Relaxed point defects in In2ZnTiN4 (Pmn21)

Each is one defect in a periodic cell, named by the atoms that it adds and removes. Nearby atoms may have rearranged, and its site needn't be the most stable one. Unless it was free, the lattice is the bulk crystal's, which may come from another functional.

Mg in place of one In atom (In15MgN32Ti8Zn8, charge +3, atomic moments summing to 1.3 μB), loosely relaxed in HSE06:
64
Lattice="6.8205 5.869 -5.4782 6.8205 -5.869 -5.4782 -6.8205 5.869 -5.4782" pbc="T T T"
N 6.825 5.157 -14.395
In 8.512 4.001 -13.703
Zn 3.372 6.814 -13.654
In 5.139 4.034 -13.643
N 6.817 0.966 -11.76
Mg 1.776 1.605 -11.821
N 10.226 0.831 -11.635
N 3.335 6.511 -11.588
N 4.972 3.993 -11.469
N 8.588 3.996 -11.547
N 1.786 9.842 -11.536
Zn 6.825 4.908 -11
Zn 0.033 10.809 -10.98
In 5.061 1.887 -10.934
In 8.529 1.927 -10.933
In 1.719 7.775 -10.928
Ti 3.391 4.777 -10.787
N 1.945 3.097 -10.358
N 1.442 2.456 -9.393
N 3.412 -0.907 -9.029
N 10.282 -0.895 -9.036
N 6.832 5.04 -8.971
N 6.758 -0.786 -8.901
N 3.46 4.992 -8.943
In 8.483 -1.905 -8.797
N -1.638 1.845 -8.794
N 5.26 1.903 -8.782
N 8.458 1.882 -8.766
N -0.056 5.13 -8.847
N -1.602 7.849 -8.791
N 1.618 7.786 -8.769
Ti 0.018 1.077 -8.356
Zn -3.245 6.758 -8.298
In 5.109 -1.968 -8.242
Ti 6.865 0.992 -8.186
In -1.72 3.928 -8.187
In 5.174 3.963 -8.196
In 8.52 3.969 -8.218
Ti -0.02 6.947 -8.18
Zn 3.422 6.927 -8.201
Zn 3.783 0.784 -8.107
In 1.684 4.331 -7.982
N 0.023 0.963 -6.446
N 6.817 0.933 -6.267
N -3.303 6.562 -6.26
N 5.01 -1.913 -6.077
N 3.449 0.82 -6.147
N -1.808 3.903 -6.055
N 5.06 4.024 -6.055
N 1.785 3.971 -5.88
In -1.744 1.821 -5.554
In 5.15 -3.977 -5.499
Ti 3.384 -1.011 -5.492
In 1.713 1.814 -5.491
In 5.124 1.995 -5.457
Ti -3.408 4.863 -5.488
Ti 3.488 4.94 -5.473
Zn -0.161 4.965 -5.498
Zn 6.448 -0.773 -5.337
N 3.426 -0.98 -3.603
N -1.655 1.879 -3.402
N 1.661 1.862 -3.205
Ti -0.09 0.942 -2.813
N -0.072 0.881 -0.952

Mg in place of one In atom (In15MgN32Ti8Zn8, charge +2, atomic moments summing to 0.6 μB), loosely relaxed in HSE06:
64
Lattice="6.8205 5.869 -5.4782 6.8205 -5.869 -5.4782 -6.8205 5.869 -5.4782" pbc="T T T"
N 6.84 5.182 -14.408
In 8.514 4.014 -13.706
In 5.16 4.052 -13.63
Zn 3.384 6.819 -13.645
N 6.813 0.962 -11.743
Mg 1.746 1.641 -11.749
N 10.224 0.836 -11.628
N 3.322 6.501 -11.591
N 4.979 3.989 -11.46
N 8.594 4.005 -11.546
N 1.786 9.837 -11.533
Zn 6.817 4.926 -11.014
In 5.053 1.888 -10.94
In 8.526 1.93 -10.934
In 1.726 7.764 -10.924
Ti 3.344 4.729 -10.768
N 1.917 3.241 -10.484
N 1.393 2.509 -9.51
N 3.422 -0.903 -9.027
N 10.297 -0.889 -9.03
N 6.832 5.033 -8.976
N 6.772 -0.8 -8.885
N 3.432 4.96 -8.913
N -1.629 1.859 -8.8
N 5.269 1.898 -8.781
N 8.46 1.882 -8.765
N -0.054 5.135 -8.831
N 1.617 7.798 -8.763
N -1.596 7.851 -8.772
In 8.51 -1.908 -8.733
Ti 0.07 1.14 -8.429
In 5.111 -1.98 -8.25
Zn -3.264 6.776 -8.278
Ti 6.867 0.98 -8.18
In -1.718 3.944 -8.183
In 5.164 3.963 -8.197
In 8.522 3.969 -8.216
Ti -0.007 6.931 -8.165
Zn 3.405 6.89 -8.202
Zn 3.787 0.789 -8.097
In 1.664 4.16 -8.015
N 0.046 0.982 -6.479
N 6.816 0.926 -6.262
N -3.326 6.563 -6.244
N 5.012 -1.909 -6.08
N 3.452 0.826 -6.14
N 5.05 4.015 -6.05
N -1.804 3.897 -6.047
N 1.777 3.983 -5.853
In -1.743 1.794 -5.574
In 5.151 -3.976 -5.504
Ti 3.392 -1 -5.49
In 1.709 1.827 -5.481
Ti -3.406 4.864 -5.486
Zn -0.126 4.948 -5.49
Ti 3.467 4.938 -5.469
Zn 6.847 4.931 -5.501
In 5.131 1.987 -5.44
Zn 6.496 -0.804 -5.33
N 3.423 -0.969 -3.599
N -1.657 1.863 -3.408
N 1.658 1.859 -3.213
Ti -0.082 0.934 -2.813
N -0.086 0.863 -0.961

Mg in place of one In atom (In15MgN32Ti8Zn8, charge +1), loosely relaxed in HSE06:
64
Lattice="6.8205 5.869 -5.4782 6.8205 -5.869 -5.4782 -6.8205 5.869 -5.4782" pbc="T T T"
N 6.814 5.03 -14.376
In 5.095 3.946 -13.71
Zn 3.474 6.829 -13.725
In 8.469 3.871 -13.628
N 10.165 0.826 -11.662
N 6.655 0.998 -11.745
N 3.453 6.722 -11.673
N 5.013 3.986 -11.562
N 1.783 4.08 -11.582
N 8.597 3.976 -11.495
N 1.775 9.896 -11.461
Mg 1.477 2.103 -11.389
Ti 3.401 4.917 -11.003
Zn 6.821 4.943 -11.002
In 8.449 1.897 -10.935
In 1.751 7.787 -10.939
In 4.965 1.974 -10.795
N 2.864 1.065 -10.451
N 2.022 1.517 -9.258
N 10.252 -0.919 -9.108
N 3.439 4.925 -9.087
N 3.415 -1.123 -8.9
N 6.811 -0.8 -8.929
N 0.024 5.01 -8.878
N 6.851 5.042 -8.941
N -1.489 1.863 -8.828
N 8.482 1.882 -8.77
N -1.629 7.742 -8.828
N 1.568 7.693 -8.773
N 5.256 1.898 -8.664
Ti 0.169 0.941 -8.386
In 1.766 3.865 -8.381
In 8.541 -1.827 -8.256
In 5.202 -2.002 -8.201
Ti 6.872 0.978 -8.187
In -1.684 3.934 -8.18
In 5.146 4.005 -8.206
In 8.526 3.955 -8.17
Ti -0.043 6.81 -8.191
Zn 3.395 6.81 -8.247
Zn 3.583 0.825 -8.077
N 0.069 0.979 -6.449
N 6.862 0.949 -6.283
N 1.768 3.977 -6.178
N 5.031 4.037 -6.059
N 5.038 -1.892 -6.047
N 3.437 0.812 -6.041
N -1.89 4.109 -6.026
In -1.671 1.967 -5.565
In 5.07 -3.977 -5.495
Ti 3.417 -1.022 -5.472
Zn 6.821 -0.937 -5.478
In 1.697 1.953 -5.495
In 5.177 1.97 -5.535
Zn -0.051 4.941 -5.522
Ti 3.385 4.899 -5.537
Zn 6.822 4.98 -5.503
Ti -3.528 4.971 -5.252
N 3.421 -0.977 -3.547
N -1.619 1.837 -3.401
N 1.652 1.913 -3.274
Zn 3.417 0.982 -3.23
Ti -0.023 0.955 -2.786
N -0.084 0.939 -0.92

Mg in place of one In atom (In15MgN32Ti8Zn8, atomic moments summing to 0.7 μB), relaxed in HSE06:
64
Lattice="6.8205 5.869 -5.4782 6.8205 -5.869 -5.4782 -6.8205 5.869 -5.4782" pbc="T T T"
N 6.823 5.052 -14.383
In 5.117 3.966 -13.704
In 8.512 3.95 -13.693
N 6.803 0.947 -11.763
N 3.423 0.821 -11.636
N 10.242 0.814 -11.636
N 3.411 6.683 -11.641
N 1.804 3.98 -11.509
N 5.038 4.004 -11.543
N 8.616 3.987 -11.53
N 1.801 9.842 -11.53
In 8.538 1.91 -10.955
Mg 1.651 1.985 -10.976
Zn 0.02 4.905 -10.957
Ti 3.399 4.883 -10.957
Zn 6.826 4.933 -10.964
In 1.711 7.765 -10.952
Zn 0.026 10.826 -10.967
In 5.115 1.956 -10.922
N 3.414 -0.965 -9.055
N 10.221 -0.944 -9.052
N 3.411 4.93 -9.043
N 6.824 -0.809 -8.894
N 1.624 1.858 -8.873
N -0.006 5.063 -8.886
N 6.824 5.062 -8.898
N -1.618 1.876 -8.805
N 5.194 1.883 -8.773
N 8.439 1.875 -8.792
N -1.648 7.741 -8.781
N 1.602 7.741 -8.785
Ti 0.025 0.985 -8.253
In 1.701 3.92 -8.265
In 5.133 -1.915 -8.207
In 8.524 -1.908 -8.178
Zn 3.379 0.958 -8.249
Ti 6.821 0.978 -8.211
Zn 10.238 0.95 -8.226
In -1.703 3.944 -8.234
In 8.511 3.949 -8.219
In 5.122 3.971 -8.207
Ti -0.015 6.844 -8.2
Zn 3.407 6.817 -8.221
N 6.879 -4.905 -6.317
N 0.012 0.949 -6.329
N 6.817 0.938 -6.302
N 3.406 0.805 -6.165
N -1.795 3.987 -6.054
N 1.791 3.996 -6.084
N 5.03 -1.879 -6.044
N 5.04 3.995 -6.042
In 5.15 -3.967 -5.495
Ti 3.411 -0.98 -5.474
In -1.7 1.887 -5.478
In 1.708 1.927 -5.499
In 5.107 1.912 -5.489
Ti -3.405 4.847 -5.47
Zn 0.014 4.916 -5.475
Ti 3.407 4.888 -5.482
N 3.402 -0.929 -3.551
N -1.623 1.881 -3.31
N 1.617 1.898 -3.332
Zn 3.358 0.982 -2.826
Ti 0.006 0.984 -2.723

Mg in place of one In atom (In15MgN32Ti8Zn8, charge -1), relaxed in HSE06:
64
Lattice="6.8205 5.869 -5.4782 6.8205 -5.869 -5.4782 -6.8205 5.869 -5.4782" pbc="T T T"
N 6.82 5.053 -14.384
In 5.121 3.958 -13.702
In 8.521 3.961 -13.704
N 6.812 0.947 -11.778
N 3.367 0.81 -11.615
N 10.239 0.819 -11.632
N 3.408 6.678 -11.646
N 1.809 3.955 -11.496
N 5.033 3.983 -11.536
N 8.612 3.991 -11.535
N 1.789 9.85 -11.537
Mg 1.709 1.903 -10.97
In 5.064 1.899 -10.965
In 8.53 1.913 -10.962
Zn 0.031 4.894 -10.966
Ti 3.395 4.876 -10.956
Zn 6.813 4.923 -10.965
In 1.713 7.776 -10.963
N 10.222 -0.95 -9.048
N 3.413 -0.94 -9.041
N 3.411 4.929 -9.039
N 6.835 -0.818 -8.898
N 0.001 5.062 -8.9
N 6.821 5.057 -8.9
N -1.624 1.886 -8.801
N 1.598 1.865 -8.845
N 5.201 1.877 -8.792
N 8.437 1.881 -8.796
N -1.622 7.744 -8.791
N 1.617 7.749 -8.793
Zn 3.372 0.968 -8.257
In 1.698 3.916 -8.265
In 5.122 -1.908 -8.224
In 8.528 -1.928 -8.166
Ti 0.017 0.987 -8.237
Ti 6.818 0.972 -8.219
Zn 10.235 0.952 -8.231
In -1.7 3.96 -8.222
In 5.123 3.957 -8.219
In 8.518 3.959 -8.221
Zn -3.433 6.825 -8.181
Ti -0.001 6.843 -8.21
Zn 3.412 6.819 -8.219
N 6.861 -4.901 -6.313
N 0.003 0.948 -6.311
N 6.819 0.938 -6.308
N 3.407 0.813 -6.172
N 5.031 -1.874 -6.056
N -1.787 3.992 -6.058
N 1.798 3.991 -6.079
N 5.034 3.989 -6.05
In 5.151 -3.959 -5.494
Ti 3.412 -0.971 -5.481
In -1.712 1.91 -5.484
In 1.709 1.919 -5.479
In 5.106 1.907 -5.481
Ti -3.418 4.914 -5.483
Zn 0.009 4.912 -5.49
Ti 3.408 4.893 -5.482
Zn 6.84 4.958 -5.497
N 3.408 -0.935 -3.57
N -1.623 1.884 -3.314
N 1.62 1.884 -3.322
Ti 0.004 0.982 -2.712
